Crystal record: Zr5Ni2Au (P-4m2)

This crystal was built from Ti5Pt3 (P-4m2; itself a constructed crystal) by replacing Ti by Zr, then replacing 66.7% of the Pt by Ni in an ordered pattern, then replacing Pt by Au.

Method
r2SCAN: meta-GGA DFT (VASP), gave the structure
HSE06: hybrid DFT (VASP), at the r2SCAN geometry
PBEsol: plane-wave DFT (VASP), relaxed for itself
SevenNet-0: machine-learned potential, relaxed for itself

Computing times, on virtual CPUs of a shared AMD EPYC server
Method | k-points | One run
r2SCAN (VASP) | 7×7×7 | not given
r2SCAN (GPAW) | 7×7×7 | 9.8 min on 8 CPUs
PBEsol (VASP) | 7×7×7 | not given
HSE06 (VASP) | 6×6×6 | not given
SevenNet-0 | n/a | under 1 s on 1 CPU
One run is the wall time to compute the 8-atom cell from scratch, at fixed geometry with those k-points, plus any analysis of its bands, orbitals and charges, which differs between methods. HSE06 (VASP) takes its exact exchange from every second k-point along each axis.

The properties listed below are for a state with no moment on Ni. HSE06 tends to make a metal's bands too wide and its moments too large, so a GGA is often nearer to measurement. The density of states is a broadened average over interpolated bands, and can be 20% or more from the value at the Fermi level itself.

Structure
data_Zr5Ni2Au
_symmetry_space_group_name_H-M 'P-4m2'
_symmetry_Int_Tables_number 115
_cell_length_a 5.259
_cell_length_b 5.259
_cell_length_c 5.377
_cell_angle_alpha 90
_cell_angle_beta 90
_cell_angle_gamma 90
loop_
_atom_site_label
_atom_site_fract_x
_atom_site_fract_y
_atom_site_fract_z
Zr1 0 0 0
Zr2 0.2514 0.5 0.2592
Au1 0 0 0.5
Ni1 0.5 0 0.2157

Properties
Formation energy (eV/atom): r2SCAN gives −0.184, PBEsol gives −0.218, SevenNet-0 gives −0.217
Volume per atom (Å³): r2SCAN gives 18.59, PBEsol gives 18.06, SevenNet-0 gives 18.73
Bulk modulus (GPa): SevenNet-0 gives 111
Density of states at E_F (states/eV per atom): r2SCAN gives 0.75, HSE06 gives 0.44, PBEsol gives 0.84

It has no band gap in r2SCAN, and the states at the Fermi level are mainly Zr d and Ni d. It has none in HSE06 either. GAM in the program VASP disagrees on the formation energy, giving −0.024 eV/atom.

Stability
At 0 K, SevenNet-0 finds no imaginary vibration in a supercell of 64 atoms.